Relaxed crystal structures

Li2S (P63/mmc), relaxed in HSE06+D3:
{"group": "P6_3/mmc", "cell": {"a": 3.789, "c": 6.896}, "sites": [["S", "2c", "1/3", "2/3", 0.25], ["Li", "4f", "1/3", "2/3", 0.5926]]}

Li2Te (P63/mmc), relaxed in HSE06+D3:
{"group": "P6_3/mmc", "cell": {"a": 4.289, "c": 7.808}, "sites": [["Te", "2c", "1/3", "2/3", 0.25], ["Li", "4f", "1/3", "2/3", 0.5933]]}

Li2Te (P63/mmc), relaxed in r2SCAN+rVV10:
{"group": "P6_3/mmc", "cell": {"a": 4.439, "c": 8.02}, "sites": [["Te", "2c", "1/3", "2/3", 0.25], ["Li", "4f", "1/3", "2/3", 0.5934]]}

Ga2S (P63/mmc), relaxed in r2SCAN+rVV10:
{"group": "P6_3/mmc", "cell": {"a": 3.509, "c": 10.376}, "sites": [["S", "2c", "1/3", "2/3", 0.25], ["Ga", "4f", "1/3", "2/3", 0.5901]]}

Si2S (P63/mmc), relaxed in HSE06+D3:
{"group": "P6_3/mmc", "cell": {"a": 3.884, "c": 9.803}, "sites": [["S", "2c", "1/3", "2/3", 0.25], ["Si", "4f", "1/3", "2/3", 0.4644]]}
